Relaxed point defects in ZnAlSiN3 (P21)

Each is one defect in a periodic cell, named by the atoms that it adds and removes. Nearby atoms may have rearranged, and its site needn't be the most stable one. Unless it was free, the lattice is the bulk crystal's, which may come from another functional.

One N vacancy (Al16N47Si16Zn16, charge +3), relaxed in r2SCAN:
95
Lattice="0 10.0335 0 -4.753 5.0168 -7.9602 -7.7211 5.0168 7.8419" pbc="T T T"
N -3.899 4.592 -5.878
N -3.908 9.587 -5.887
Zn -3.952 12.448 -5.712
Zn -3.921 7.633 -5.506
N -5.639 6.908 -4.891
Al -5.512 10.048 -4.905
N -5.678 11.925 -4.864
Al -5.509 15.052 -4.911
Al -8.612 7.534 -3.159
N -5.328 9.403 -3.163
Al -8.608 12.542 -3.173
N -5.33 14.431 -3.162
Al -2.42 2.509 -3.145
N -2.543 4.391 -3.082
Al -5.523 7.525 -3.078
Al -2.379 7.533 -3.077
N -8.793 9.425 -3.131
N -2.545 9.419 -3.085
Al -5.528 12.552 -3.097
N -8.789 14.426 -3.135
N -3.939 6.772 -2.402
N -10.195 11.802 -2.399
N -3.945 11.789 -2.402
Si -10.203 15.071 -2.358
Si -3.968 5.031 -2.281
Si -10.207 10.049 -2.346
Si -3.969 10.042 -2.28
Zn -7.056 10.041 -2.246
Zn -7.061 15.058 -2.246
N -7.098 7.071 -2.142
N -7.101 12.089 -2.132
Zn -9.882 12.657 -0.653
Si -1.13 2.743 -0.569
N -4.04 4.541 -0.586
N -10.259 9.596 -0.628
N -4.035 9.575 -0.588
N -10.293 14.593 -0.641
Zn -10.07 17.46 -0.567
Si -6.992 7.536 -0.46
Zn -3.921 7.539 -0.499
Si -6.982 12.553 -0.454
Zn -3.978 12.55 -0.522
Si -0.812 7.486 -0.413
N -6.843 9.272 -0.386
N -6.853 14.288 -0.381
N -0.637 4.314 -0.329
N -0.635 9.246 -0.332
N -11.86 16.821 0.201
Si -5.473 5.027 0.34
N -5.616 6.762 0.257
Si -11.649 9.555 0.299
Si -5.463 10.036 0.337
N -5.616 11.777 0.272
Si -11.697 15.071 0.281
Zn -8.526 10.033 0.387
Zn -2.364 10.012 0.432
Zn -8.543 15.07 0.386
N -2.159 2.025 0.535
Zn -2.415 5.078 0.469
N -8.418 7.064 0.466
N -2.214 7.068 0.523
N -8.414 12.063 0.476
N -5.385 4.563 2.021
N -5.379 9.58 2.018
Zn -5.422 7.535 2.123
Zn -5.414 12.553 2.138
Si -2.276 2.54 2.238
Si -8.496 7.543 2.156
Si -2.294 7.546 2.22
Si -8.497 12.563 2.164
N -2.306 4.271 2.323
N -8.532 9.282 2.274
N -2.302 9.289 2.32
N -8.533 14.299 2.271
N -9.927 16.939 2.944
Al -3.873 5.019 3.041
N -7.148 6.902 3.049
N -3.702 6.904 3.02
Al -10.068 10.04 2.983
Al -6.953 10.04 2.97
Al -3.864 10.035 3.037
N -9.928 11.926 2.956
N -7.146 11.921 3.039
N -3.678 11.924 3.019
Al -10.074 15.055 2.978
Al -6.961 15.055 2.979
N -6.819 9.418 4.744
Al -6.981 7.549 4.79
Al -6.988 12.554 4.791
N -6.825 14.443 4.761
N -5.424 11.796 5.504
Zn -8.53 10.084 5.572
Zn -8.547 15.04 5.633
N -8.58 7.073 5.767
N -8.575 12.09 5.753

One N vacancy (Al16N47Si16Zn16, charge +1), loosely relaxed in r2SCAN:
95
Lattice="0 10.0335 0 -4.753 5.0168 -7.9602 -7.7211 5.0168 7.8419" pbc="T T T"
N -3.896 4.571 -5.883
N -3.894 9.574 -5.894
Zn -3.953 7.523 -5.78
Zn -3.94 12.554 -5.774
N -5.662 6.9 -4.866
Al -5.485 10.036 -4.919
N -5.66 11.918 -4.868
Al -5.485 15.051 -4.917
Al -8.615 7.525 -3.156
N -5.325 9.409 -3.159
Al -8.616 12.544 -3.158
N -5.335 14.427 -3.15
Al -2.379 2.51 -3.095
N -2.547 4.399 -3.088
Al -5.51 7.526 -3.102
Al -2.381 7.521 -3.082
N -8.787 9.413 -3.142
N -2.531 9.41 -3.097
Al -5.509 12.543 -3.103
N -8.782 14.431 -3.138
N -10.176 16.808 -2.451
N -3.94 6.771 -2.394
N -3.936 11.788 -2.399
Si -3.966 5.028 -2.28
Si -10.199 10.049 -2.342
Zn -7.055 10.039 -2.251
Si -3.962 10.048 -2.284
Si -10.194 15.065 -2.339
Zn -7.057 15.058 -2.251
N -7.092 7.073 -2.136
N -7.094 12.096 -2.134
N -10.285 9.568 -0.651
N -4.049 4.551 -0.587
N -4.041 9.571 -0.592
Zn -10.153 12.542 -0.563
N -10.27 14.584 -0.634
Si -7 7.534 -0.457
Zn -3.893 7.532 -0.49
Zn -3.894 12.544 -0.493
Si -6.999 12.557 -0.457
Zn -10.136 17.563 -0.548
Si -0.773 2.521 -0.395
Si -0.772 7.536 -0.393
N -6.861 9.274 -0.376
N -0.616 4.259 -0.323
N -0.618 9.274 -0.322
N -6.872 14.3 -0.348
N -11.86 11.782 0.195
N -11.857 16.801 0.199
Si -5.463 5.035 0.331
N -5.617 6.769 0.261
Si -11.71 10.045 0.272
Si -5.467 10.044 0.328
N -5.623 11.783 0.256
Si -11.708 15.065 0.266
Zn -2.342 5.021 0.425
Zn -8.585 10.026 0.359
Zn -2.341 10.037 0.43
Zn -8.579 15.041 0.378
N -2.196 2.045 0.521
N -8.431 7.041 0.469
N -2.196 7.06 0.522
N -8.44 12.101 0.46
N -5.374 4.561 2.013
N -5.383 9.588 2.016
Zn -5.404 7.54 2.125
Si -8.512 12.518 2.147
Zn -5.391 12.542 2.118
Si -2.273 2.519 2.214
Si -8.509 7.536 2.151
Si -2.273 7.538 2.214
N -2.295 4.263 2.328
N -8.535 9.282 2.271
N -2.298 9.28 2.331
Al -3.844 5.019 3.039
N -7.149 6.893 3.03
N -3.69 6.905 3.019
Al -10.097 10.034 2.975
Al -6.961 10.037 2.976
Al -3.854 10.034 3.036
N -9.929 11.95 2.959
N -7.141 11.949 3.032
N -3.688 11.922 3.02
Al -10.14 15.06 2.981
Al -6.896 15.071 2.995
N -9.919 16.926 2.951
N -6.813 9.42 4.744
N -6.827 14.425 4.734
Al -6.997 7.533 4.803
Al -6.995 12.541 4.814
N -5.428 6.773 5.499
Zn -8.545 10.041 5.652
Zn -8.541 15.069 5.662
N -8.577 7.079 5.76
N -8.576 12.09 5.764

One N vacancy (Al16N47Si16Zn16, charge -1), loosely relaxed in r2SCAN:
95
Lattice="0 10.0335 0 -4.753 5.0168 -7.9602 -7.7211 5.0168 7.8419" pbc="T T T"
N -3.95 4.641 -5.954
Zn -3.789 7.555 -5.997
N -3.892 9.65 -5.848
Zn -3.946 12.572 -5.808
N -7.051 9.281 -5.609
N -5.597 6.93 -4.909
Al -5.472 10.046 -4.919
N -5.666 11.933 -4.862
Al -5.491 15.076 -4.942
N -5.337 9.423 -3.154
N -5.334 14.442 -3.171
Al -2.358 2.507 -3.082
N -2.561 4.386 -3.107
Al -8.618 7.549 -3.148
Al -5.487 7.539 -3.131
Al -2.379 7.507 -3.104
N -8.8 9.44 -3.119
N -2.557 9.399 -3.086
Al -8.632 12.56 -3.109
Al -5.501 12.556 -3.104
N -8.779 14.451 -3.135
N -10.175 16.835 -2.451
N -3.941 6.769 -2.393
N -10.193 11.825 -2.373
N -3.929 11.787 -2.394
Si -3.962 5.026 -2.288
Si -3.966 10.041 -2.28
Si -10.231 10.078 -2.32
Si -10.193 15.086 -2.327
Zn -7.052 15.074 -2.25
Zn -7.056 10.057 -2.247
N -7.08 7.096 -2.149
N -7.081 12.108 -2.132
N -4.038 4.546 -0.593
N -10.38 9.633 -0.634
N -4.065 9.555 -0.59
N -10.242 14.649 -0.647
Zn -3.898 7.515 -0.488
Si -7.009 7.557 -0.459
Zn -3.846 12.536 -0.486
Zn -10.186 17.596 -0.532
Si -0.819 7.428 -0.408
N -0.739 9.132 -0.377
N -6.874 9.297 -0.372
Si -6.986 12.565 -0.447
N -6.842 14.306 -0.38
Si -0.61 2.287 -0.314
N -0.567 4.142 -0.299
Zn -10.244 12.576 -0.328
Si -11.935 10.103 0.163
N -11.886 16.762 0.192
Si -5.457 5.036 0.332
N -5.629 6.774 0.261
Si -5.476 10.056 0.332
N -5.588 11.796 0.254
Si -11.686 15.016 0.286
Zn -2.295 4.927 0.412
Zn -2.361 10.011 0.418
Zn -8.637 10.064 0.354
Zn -8.567 15.075 0.368
N -2.233 6.981 0.545
N -8.44 7.093 0.458
N -8.381 12.086 0.477
N -2.173 2.008 0.552
N -5.375 4.575 2.018
N -5.387 9.594 2.018
Zn -5.416 7.543 2.136
Zn -5.397 12.552 2.134
Si -2.247 2.521 2.223
Si -2.289 7.523 2.226
Si -8.509 7.56 2.158
Si -8.494 12.561 2.161
N -8.544 9.301 2.264
N -2.311 9.27 2.329
N -8.531 14.312 2.273
Al -10.124 10.053 2.937
Al -3.857 5.025 3.047
N -7.14 6.917 3.036
Al -3.858 10.038 3.038
Al -6.974 10.052 2.983
N -9.892 11.923 2.979
N -7.12 11.936 3.038
N -3.669 11.926 3.036
Al -10.094 15.068 2.983
Al -6.965 15.062 2.981
N -9.925 16.966 2.962
N -3.705 6.913 3.055
N -6.799 9.423 4.742
N -6.821 14.432 4.74
Al -6.982 7.542 4.814
Al -7.005 12.541 4.809
Zn -8.559 15.037 5.646
Zn -8.545 9.956 5.682
N -8.59 12.008 5.745
N -8.54 7.046 5.761

One N vacancy (Al16N47Si16Zn16, charge -3), loosely relaxed in r2SCAN:
95
Lattice="0 10.0335 0 -4.753 5.0168 -7.9602 -7.7211 5.0168 7.8419" pbc="T T T"
Zn -3.946 7.569 -6.07
N -3.922 4.668 -5.958
N -3.882 9.698 -5.844
Zn -3.921 12.612 -5.833
N -7.048 9.289 -5.611
Al -5.479 15.093 -4.967
Al -5.466 10.05 -4.926
N -5.655 11.942 -4.873
N -5.724 6.898 -4.8
N -8.768 9.411 -3.162
N -5.327 14.438 -3.179
N -2.561 4.405 -3.109
Al -8.63 7.527 -3.139
Al -5.519 7.541 -3.095
Al -2.382 7.528 -3.111
N -5.334 9.428 -3.148
N -2.545 9.419 -3.076
Al -8.618 12.536 -3.139
Al -5.491 12.559 -3.118
N -8.773 14.423 -3.148
Al -2.333 2.521 -3.039
N -10.152 11.764 -2.468
N -3.947 6.786 -2.388
N -3.932 11.795 -2.397
Si -3.963 5.04 -2.297
Si -10.193 10.026 -2.341
Si -3.958 10.051 -2.275
Si -10.198 15.045 -2.335
Zn -7.051 15.068 -2.266
Zn -7.063 10.045 -2.245
N -7.106 7.085 -2.11
N -7.071 12.101 -2.142
N -10.266 9.463 -0.704
N -10.256 14.605 -0.657
N -4.052 4.575 -0.603
N -4.053 9.562 -0.587
Zn -10.148 17.53 -0.554
Zn -3.885 7.53 -0.481
Si -6.994 12.558 -0.452
Zn -3.898 12.565 -0.489
Si -7.02 7.548 -0.43
Si -0.778 7.477 -0.413
N -0.657 9.175 -0.358
N -6.865 9.284 -0.367
N -6.843 14.301 -0.39
N -0.605 4.227 -0.326
Zn -10.309 12.389 -0.327
Si -0.611 2.319 -0.089
Si -11.787 10.256 0.111
N -5.611 11.784 0.249
N -11.863 16.77 0.184
Si -5.465 5.042 0.325
N -5.621 6.781 0.269
Zn -8.651 10.06 0.336
Si -5.469 10.051 0.331
Si -11.7 15.017 0.277
Zn -2.299 4.954 0.408
Zn -2.292 10.055 0.402
Zn -8.591 15.029 0.36
N -8.421 7.048 0.497
N -2.209 7.013 0.528
N -8.362 12.084 0.482
N -2.328 2.045 0.564
N -5.381 4.579 2.008
N -5.385 9.591 2.017
Zn -5.418 12.547 2.13
Si -2.287 2.518 2.232
Zn -5.418 7.54 2.153
Si -2.27 7.539 2.206
Si -8.509 7.554 2.18
Si -8.518 12.559 2.155
N -8.541 9.298 2.262
N -2.307 9.278 2.322
N -8.533 14.312 2.278
Al -10.124 10.076 2.928
Al -3.851 5.024 3.029
N -3.685 6.911 3.021
Al -6.976 10.041 2.986
Al -3.852 10.045 3.034
N -9.923 11.947 2.971
N -7.143 11.923 3.037
N -3.72 11.93 3.049
Al -10.093 15.08 2.991
Al -6.966 15.063 2.985
N -9.918 16.978 2.994
N -7.14 6.914 3.057
N -6.8 9.391 4.733
N -6.805 14.41 4.723
Al -7.005 12.533 4.803
Al -6.991 7.507 4.868
N -5.432 11.765 5.478
Zn -8.54 9.978 5.68
N -8.588 12.043 5.737
Zn -8.524 15.083 5.693
N -8.543 7.075 5.837

One N vacancy (Al16N47Si16Zn16, charge -2, atomic moments summing to 0.5 μB), loosely relaxed in r2SCAN:
95
Lattice="0 10.0335 0 -4.753 5.0168 -7.9602 -7.7211 5.0168 7.8419" pbc="T T T"
N -3.936 4.65 -5.957
Zn -3.868 7.554 -6.042
N -3.886 9.667 -5.85
Zn -3.931 12.588 -5.815
N -7.05 9.282 -5.61
Al -5.486 15.085 -4.954
N -5.66 6.915 -4.856
Al -5.468 10.044 -4.925
N -5.659 11.934 -4.868
N -5.334 9.425 -3.152
N -5.329 14.441 -3.176
N -2.559 4.394 -3.109
Al -8.624 7.538 -3.145
Al -5.503 7.539 -3.114
Al -2.38 7.516 -3.111
N -8.784 9.426 -3.139
N -2.549 9.409 -3.081
Al -8.622 12.55 -3.127
Al -5.494 12.557 -3.112
N -8.775 14.439 -3.143
Al -2.338 2.512 -3.049
N -3.943 6.777 -2.392
N -10.168 11.796 -2.421
N -3.93 11.792 -2.394
Si -3.961 5.033 -2.293
Si -3.96 10.047 -2.278
Si -10.212 10.054 -2.331
Si -10.194 15.069 -2.332
Zn -7.051 15.071 -2.258
Zn -7.059 10.051 -2.248
N -7.093 7.091 -2.13
N -7.075 12.105 -2.139
N -10.325 9.549 -0.667
N -10.245 14.631 -0.654
N -4.046 4.561 -0.599
N -4.062 9.557 -0.591
Zn -3.89 7.521 -0.485
Zn -3.875 12.549 -0.481
Si -6.993 12.562 -0.451
Zn -10.171 17.571 -0.541
Si -0.799 7.453 -0.41
Si -7.015 7.552 -0.444
N -0.703 9.154 -0.365
N -6.872 9.29 -0.372
N -6.844 14.304 -0.385
N -0.585 4.191 -0.313
Zn -10.275 12.502 -0.344
Si -0.586 2.3 -0.18
Si -11.869 10.172 0.137
N -11.875 16.768 0.19
Si -5.462 5.038 0.328
N -5.625 6.777 0.265
Zn -8.644 10.061 0.345
Si -5.475 10.052 0.33
N -5.606 11.789 0.253
Si -11.692 15.02 0.279
Zn -2.296 4.936 0.408
Zn -2.335 10.033 0.41
Zn -8.579 15.054 0.366
N -2.221 6.994 0.536
N -8.432 7.071 0.477
N -8.379 12.086 0.474
N -2.255 2.026 0.555
N -5.379 4.577 2.013
N -5.387 9.593 2.017
Zn -5.417 7.541 2.144
Zn -5.409 12.55 2.132
Si -2.269 2.516 2.224
Si -2.278 7.529 2.215
Si -8.508 7.557 2.17
Si -8.509 12.559 2.155
N -8.542 9.3 2.263
N -2.31 9.272 2.325
N -8.532 14.311 2.276
Al -10.125 10.062 2.93
Al -3.853 5.024 3.037
N -7.14 6.917 3.049
N -3.695 6.911 3.036
Al -6.976 10.047 2.985
Al -3.855 10.041 3.034
N -9.913 11.935 2.968
N -7.134 11.931 3.037
N -3.695 11.928 3.041
Al -10.094 15.073 2.987
Al -6.966 15.064 2.984
N -9.918 16.971 2.984
N -6.797 9.408 4.738
N -6.814 14.422 4.733
Al -6.986 7.525 4.846
Al -7.007 12.538 4.806
N -5.427 11.795 5.495
Zn -8.541 9.966 5.683
N -8.59 12.025 5.741
Zn -8.544 15.064 5.673
N -8.532 7.063 5.819

One N vacancy (Al16N47Si16Zn16, atomic moments summing to 0.5 μB), loosely relaxed in r2SCAN:
95
Lattice="0 10.0335 0 -4.753 5.0168 -7.9602 -7.7211 5.0168 7.8419" pbc="T T T"
N -3.931 4.627 -5.925
Zn -3.861 7.539 -5.915
N -3.894 9.613 -5.869
Zn -3.942 12.561 -5.787
N -7.051 9.28 -5.619
N -5.607 6.924 -4.907
Al -5.477 10.04 -4.919
N -5.66 11.926 -4.864
Al -5.494 15.067 -4.927
N -5.333 9.417 -3.156
N -5.33 14.436 -3.165
Al -2.367 2.506 -3.084
N -2.55 4.389 -3.094
Al -8.617 7.539 -3.149
Al -5.492 7.534 -3.12
Al -2.383 7.515 -3.105
N -8.795 9.432 -3.125
N -2.553 9.405 -3.086
Al -8.625 12.553 -3.124
Al -5.505 12.55 -3.102
N -8.782 14.442 -3.134
N -3.938 6.769 -2.395
N -10.192 11.817 -2.385
N -3.932 11.787 -2.39
N -10.176 16.823 -2.444
Si -3.961 5.026 -2.282
Si -3.965 10.042 -2.278
Si -10.22 10.067 -2.33
Si -10.196 15.076 -2.331
Zn -7.055 10.05 -2.249
Zn -7.053 15.067 -2.249
N -7.082 7.088 -2.149
N -7.086 12.1 -2.135
N -4.04 4.546 -0.588
N -10.342 9.626 -0.634
N -4.057 9.561 -0.587
N -10.262 14.615 -0.641
Si -7.005 7.547 -0.46
Zn -3.9 7.52 -0.49
Zn -3.877 12.541 -0.487
Si -6.997 12.56 -0.452
Zn -10.163 17.585 -0.535
Si -0.691 2.409 -0.351
Si -0.804 7.475 -0.404
N -0.696 9.199 -0.357
N -6.866 9.286 -0.377
Zn -10.2 12.563 -0.426
N -6.849 14.299 -0.379
N -0.583 4.193 -0.304
Si -11.838 10.054 0.213
N -11.876 16.786 0.195
Si -5.464 5.031 0.334
N -5.625 6.769 0.26
Si -5.475 10.049 0.334
N -5.609 11.789 0.26
Si -11.692 15.046 0.282
Zn -2.322 4.971 0.421
Zn -2.364 10.016 0.426
Zn -8.601 10.05 0.362
Zn -8.568 15.069 0.369
N -2.171 2.017 0.541
N -2.217 7.016 0.536
N -8.439 7.082 0.458
N -8.414 12.084 0.468
N -5.378 4.569 2.019
N -5.386 9.589 2.019
Zn -5.416 7.538 2.132
Zn -5.406 12.55 2.135
Si -2.257 2.522 2.223
Si -8.509 7.55 2.157
Si -2.284 7.528 2.226
Si -8.502 12.559 2.158
N -8.54 9.292 2.266
N -2.307 9.275 2.33
N -8.534 14.305 2.272
Al -3.858 5.021 3.043
N -7.143 6.909 3.038
N -3.701 6.909 3.045
Al -10.106 10.044 2.955
Al -6.97 10.044 2.981
Al -3.86 10.034 3.039
N -9.919 11.925 2.956
N -7.135 11.928 3.038
N -3.672 11.923 3.03
Al -10.092 15.06 2.98
Al -6.964 15.056 2.979
N -9.928 16.956 2.963
N -6.805 9.418 4.745
N -6.818 14.431 4.743
Al -6.984 7.538 4.805
Al -6.999 12.542 4.805
Zn -8.553 15.038 5.637
Zn -8.538 9.996 5.662
N -8.543 7.048 5.773
N -8.587 12.045 5.752

One N vacancy (Al16N47Si16Zn16, charge +2, atomic moments summing to 0.5 μB), relaxed in r2SCAN:
95
Lattice="0 10.0335 0 -4.753 5.0168 -7.9602 -7.7211 5.0168 7.8419" pbc="T T T"
N -3.902 4.591 -5.877
N -3.903 9.576 -5.889
Zn -3.925 7.578 -5.658
Zn -3.941 12.491 -5.745
N -5.638 6.909 -4.892
Al -5.498 10.042 -4.911
N -5.665 11.924 -4.867
Al -5.505 15.054 -4.91
Al -8.614 7.53 -3.155
N -5.328 9.408 -3.16
Al -8.611 12.544 -3.161
N -5.33 14.43 -3.16
Al -2.4 2.51 -3.113
N -2.544 4.394 -3.081
Al -5.512 7.528 -3.091
Al -2.384 7.531 -3.088
N -8.789 9.421 -3.133
N -2.547 9.417 -3.083
Al -5.517 12.547 -3.098
N -8.788 14.429 -3.135
N -3.939 6.771 -2.398
N -10.19 11.8 -2.411
N -3.94 11.789 -2.394
N -10.177 16.81 -2.447
Si -3.967 5.029 -2.277
Si -3.967 10.044 -2.278
Si -10.204 10.05 -2.349
Si -10.202 15.066 -2.347
Zn -7.054 10.043 -2.248
Zn -7.059 15.059 -2.246
N -7.092 7.075 -2.144
N -7.096 12.092 -2.136
N -4.044 4.544 -0.584
N -10.269 9.596 -0.634
N -4.04 9.572 -0.586
Zn -10.01 12.601 -0.597
N -10.29 14.583 -0.639
Zn -10.108 17.507 -0.551
Si -0.934 2.624 -0.472
Si -6.998 7.538 -0.46
Zn -3.91 7.533 -0.495
Zn -3.942 12.549 -0.508
Si -6.995 12.555 -0.456
Si -0.79 7.503 -0.403
N -6.849 9.275 -0.383
N -6.856 14.291 -0.379
N -0.631 4.289 -0.323
N -0.634 9.263 -0.329
N -11.858 16.805 0.201
Si -5.473 5.029 0.337
N -5.619 6.765 0.258
Si -11.683 9.795 0.285
Si -5.466 10.041 0.336
N -5.622 11.781 0.267
Si -11.702 15.066 0.279
Zn -2.387 5.048 0.448
Zn -8.54 10.037 0.384
Zn -2.363 10.019 0.434
Zn -8.56 15.066 0.378
N -2.179 2.031 0.531
N -8.429 7.067 0.463
N -2.204 7.064 0.523
N -8.43 12.072 0.469
N -5.384 4.565 2.02
N -5.381 9.582 2.019
Zn -5.418 7.534 2.125
Zn -5.415 12.552 2.135
Si -2.277 2.532 2.23
Si -8.503 7.541 2.157
Si -2.284 7.54 2.22
Si -8.502 12.562 2.161
N -2.302 4.268 2.327
N -8.533 9.283 2.273
N -2.301 9.283 2.327
N -8.535 14.3 2.272
N -9.934 11.926 2.949
Al -3.866 5.018 3.038
N -7.147 6.903 3.043
N -3.696 6.904 3.023
Al -10.074 10.038 2.985
Al -6.958 10.039 2.976
Al -3.862 10.033 3.038
N -7.147 11.921 3.039
N -3.681 11.922 3.022
Al -10.084 15.053 2.978
Al -6.962 15.054 2.978
N -9.928 16.943 2.956
N -6.82 9.418 4.748
Al -6.984 7.542 4.791
Al -6.99 12.549 4.796
N -6.819 14.436 4.753
Zn -8.54 10.063 5.611
Zn -8.546 15.041 5.631
N -8.565 7.065 5.77
N -8.578 12.092 5.758

One N vacancy (Al16N47Si16Zn16, charge +3), relaxed in HSE06:
95
Lattice="0 10.0335 0 -4.753 5.0168 -7.9602 -7.7211 5.0168 7.8419" pbc="T T T"
N -3.897 4.601 -5.881
N -3.907 9.594 -5.89
Zn -3.952 12.449 -5.711
Zn -3.922 7.644 -5.485
N -5.641 6.906 -4.89
Al -5.512 10.049 -4.902
N -5.679 11.925 -4.863
Al -5.508 15.05 -4.909
Al -8.611 7.534 -3.162
N -5.328 9.4 -3.163
Al -8.607 12.54 -3.177
N -5.328 14.429 -3.161
Al -2.419 2.509 -3.148
N -2.547 4.391 -3.081
Al -5.525 7.521 -3.077
Al -2.377 7.532 -3.077
N -8.796 9.425 -3.132
N -2.548 9.419 -3.085
Al -5.529 12.55 -3.097
N -8.792 14.424 -3.136
N -3.938 6.77 -2.406
N -10.196 11.801 -2.404
N -3.944 11.786 -2.41
Si -10.205 15.072 -2.363
Si -3.97 5.03 -2.283
Si -10.208 10.05 -2.35
Si -3.971 10.041 -2.284
Zn -7.056 10.038 -2.244
Zn -7.061 15.054 -2.244
N -7.101 7.073 -2.138
N -7.103 12.092 -2.129
Zn -9.868 12.668 -0.666
Si -1.146 2.755 -0.575
N -4.044 4.545 -0.59
N -10.266 9.602 -0.632
N -4.04 9.58 -0.593
N -10.297 14.603 -0.645
Zn -10.066 17.455 -0.576
Si -6.992 7.535 -0.458
Zn -3.923 7.537 -0.501
Zn -3.984 12.549 -0.529
Si -6.982 12.55 -0.451
Si -0.812 7.486 -0.41
N -6.842 9.268 -0.382
N -6.849 14.283 -0.378
N -0.633 4.313 -0.324
N -0.635 9.242 -0.329
N -11.859 16.826 0.197
Si -5.474 5.026 0.338
N -5.619 6.758 0.253
Si -11.648 9.534 0.299
Si -5.464 10.035 0.336
N -5.619 11.772 0.268
Si -11.699 15.079 0.28
Zn -8.527 10.032 0.392
Zn -2.367 10.009 0.436
Zn -8.539 15.068 0.39
N -2.157 2.032 0.538
Zn -2.417 5.077 0.475
N -8.416 7.067 0.469
N -2.212 7.07 0.527
N -8.413 12.069 0.479
N -5.383 4.566 2.018
N -5.377 9.582 2.016
Zn -5.421 7.532 2.121
Zn -5.413 12.551 2.136
Si -2.274 2.54 2.24
Si -8.493 7.543 2.158
Si -2.291 7.546 2.222
Si -8.495 12.563 2.167
N -2.305 4.269 2.331
N -8.531 9.281 2.28
N -2.302 9.286 2.327
N -8.533 14.298 2.277
N -9.923 16.941 2.942
Al -3.873 5.017 3.042
N -7.148 6.901 3.048
N -3.697 6.903 3.018
Al -10.066 10.04 2.986
Al -6.951 10.039 2.971
Al -3.864 10.034 3.038
N -9.925 11.926 2.956
N -7.146 11.92 3.039
N -3.674 11.922 3.018
Al -10.073 15.057 2.98
Al -6.959 15.054 2.98
N -6.818 9.417 4.743
Al -6.984 7.549 4.787
Al -6.988 12.554 4.79
N -6.823 14.442 4.759
N -5.423 11.794 5.496
Zn -8.53 10.084 5.572
Zn -8.546 15.038 5.634
N -8.581 7.079 5.771
N -8.575 12.093 5.756

One N vacancy (Al16N47Si16Zn16, charge +2, atomic moments summing to 0.4 μB), relaxed in HSE06:
95
Lattice="0 10.0335 0 -4.753 5.0168 -7.9602 -7.7211 5.0168 7.8419" pbc="T T T"
N -3.9 4.602 -5.88
N -3.902 9.584 -5.891
Zn -3.944 12.491 -5.741
Zn -3.927 7.583 -5.644
N -5.641 6.907 -4.891
Al -5.498 10.043 -4.909
N -5.668 11.924 -4.865
Al -5.505 15.053 -4.907
Al -8.613 7.53 -3.159
N -5.327 9.406 -3.161
Al -8.611 12.544 -3.164
N -5.328 14.429 -3.158
Al -2.399 2.51 -3.116
N -2.546 4.394 -3.081
Al -5.514 7.526 -3.091
Al -2.382 7.531 -3.089
N -8.793 9.422 -3.134
N -2.549 9.418 -3.083
Al -5.519 12.546 -3.098
N -8.791 14.428 -3.136
N -3.938 6.769 -2.404
Si -10.207 10.05 -2.353
N -10.192 11.798 -2.415
N -3.94 11.788 -2.401
Si -10.204 15.067 -2.351
Si -3.967 5.03 -2.28
Si -3.969 10.044 -2.282
Zn -7.054 10.039 -2.247
Zn -7.06 15.056 -2.245
N -7.095 7.077 -2.141
N -7.099 12.094 -2.133
N -4.047 4.55 -0.588
N -10.275 9.603 -0.639
N -4.045 9.577 -0.59
Zn -10.006 12.605 -0.602
N -10.295 14.591 -0.643
Zn -10.102 17.502 -0.558
Si -0.931 2.629 -0.468
Si -6.997 7.536 -0.458
Zn -3.914 7.532 -0.497
Zn -3.943 12.549 -0.51
Si -6.994 12.553 -0.454
Si -0.792 7.503 -0.401
N -6.847 9.27 -0.381
N -6.853 14.286 -0.376
N -0.625 4.288 -0.319
N -0.634 9.26 -0.326
N -11.859 16.809 0.198
Si -5.473 5.027 0.336
N -5.622 6.76 0.255
Si -11.681 9.772 0.285
Si -5.469 10.04 0.334
N -5.624 11.777 0.263
Si -11.702 15.071 0.278
Zn -8.539 10.035 0.388
Zn -2.366 10.018 0.438
Zn -8.556 15.062 0.381
N -2.17 2.037 0.535
Zn -2.385 5.049 0.452
N -8.424 7.069 0.467
N -2.202 7.069 0.527
N -8.427 12.076 0.472
N -5.382 4.567 2.018
N -5.38 9.585 2.016
Zn -5.418 7.532 2.123
Zn -5.415 12.55 2.132
Si -2.274 2.533 2.233
Si -8.501 7.541 2.159
Si -2.284 7.541 2.223
Si -8.502 12.562 2.163
N -2.302 4.266 2.333
N -8.533 9.28 2.279
N -2.302 9.283 2.332
N -8.535 14.298 2.277
N -9.931 11.925 2.949
Al -3.866 5.018 3.039
N -7.148 6.901 3.043
N -3.694 6.904 3.023
Al -10.072 10.039 2.988
Al -6.956 10.038 2.976
Al -3.864 10.033 3.039
N -7.149 11.92 3.037
N -3.678 11.922 3.02
Al -10.083 15.054 2.98
Al -6.961 15.052 2.978
N -9.925 16.944 2.955
N -6.817 9.416 4.746
Al -6.985 7.542 4.789
Al -6.991 12.547 4.793
N -6.819 14.434 4.753
N -5.424 11.792 5.505
Zn -8.537 10.063 5.609
Zn -8.544 15.042 5.632
N -8.566 7.072 5.776
N -8.579 12.096 5.76
